Relaxed structures: In0.25Ga0.75As/GaAs0.5625Sb0.4375 on GaAs0.5625Sb0.4375(001)

Each layer is strained to the substrate's lattice, and an alloy is one quasirandom cell.

A superlattice of the two layers (As39Ga41In7Sb9), relaxed in r2SCAN:
96
Lattice="8.2746 0 0 0 8.2746 0 0 0 34.5684" pbc="T T T"
In 8.225 0.008 0.599
Ga 8.252 4.125 0.636
Ga 4.191 0.091 0.676
Ga 4.153 4.061 0.707
As 2.148 0.021 2.006
As 2.048 4.12 1.979
As 6.217 4.115 2.117
As 6.134 0.029 2.192
In 2.083 6.201 3.541
Ga 6.189 6.195 3.518
In 2.059 2.077 3.584
Ga 6.207 2.086 3.587
As 4.248 6.198 5.013
As 8.163 6.21 4.991
As 4.227 2.078 5.056
As 8.177 2.067 5.068
Ga 4.187 4.156 6.392
Ga 8.217 4.164 6.399
Ga 8.218 8.25 6.405
Ga 4.19 8.256 6.4
As 2.078 4.229 7.688
As 2.068 8.183 7.711
As 6.187 4.142 7.824
As 6.203 8.272 7.846
In 2.088 2.082 9.194
Ga 6.189 2.081 9.203
Ga 2.085 6.191 9.174
Ga 6.191 6.195 9.199
As 8.263 6.124 10.53
As 8.167 2.153 10.619
As 4.154 6.212 10.604
As 4.247 2.062 10.697
Ga 4.191 4.161 12.016
Ga 8.208 4.16 12.015
Ga 4.193 8.251 12.048
In 8.222 8.252 12.058
As 2.064 4.145 13.261
As 2.173 8.266 13.411
As 6.194 4.164 13.51
As 6.106 8.252 13.611
In 2.103 2.124 14.89
Ga 6.17 2.092 14.929
In 2.082 6.149 14.916
Ga 6.183 6.185 14.982
As 8.193 2.092 16.34
As 4.218 2.107 16.434
As 4.207 6.163 16.448
As 8.195 6.182 16.406
Ga 0.036 0.029 17.696
Ga 4.09 8.273 17.746
Ga 8.233 4.106 17.788
Ga 4.179 4.134 17.861
As 2.045 0.017 19.121
As 2.046 4.119 19.141
Sb 6.223 0.003 19.255
As 6.233 4.111 19.27
Ga 2 6.204 20.485
Ga 2.058 2.071 20.556
Ga 6.212 2.143 20.749
Ga 6.312 6.103 20.692
As 0.063 2.082 22.033
As 4.071 2.085 22.032
As 0.086 6.188 22.034
Sb 4.088 6.192 22.074
Ga 0.099 0.004 23.4
Ga 0.114 4.131 23.427
Ga 4.031 0.119 23.51
Ga 4.015 4.02 23.534
As 2.029 0.035 24.935
Sb 6.238 0.04 24.937
As 2.029 4.1 24.949
Sb 6.234 4.098 24.948
Ga 2.061 6.196 26.269
Ga 1.972 2.077 26.38
Ga 6.205 6.212 26.459
Ga 6.331 2.063 26.576
Sb 4.092 2.068 27.943
Sb 0.058 6.199 27.946
Sb 4.073 6.2 27.941
As 0.076 2.085 27.955
Ga 0.121 0.11 29.4
Ga 4.002 0 29.512
Ga 0.045 4.038 29.462
Ga 4.111 4.13 29.534
As 6.226 4.095 30.838
Sb 6.235 0.027 30.878
As 2.062 4.107 30.918
As 2.023 0.032 30.965
Ga 6.311 6.085 32.264
Ga 1.98 6.18 32.28
Ga 2.082 2.099 32.381
Ga 6.19 2.174 32.378
As 8.259 2.184 33.713
As 8.264 6.09 33.719
As 4.154 2.096 33.8
Sb 4.164 6.194 33.758
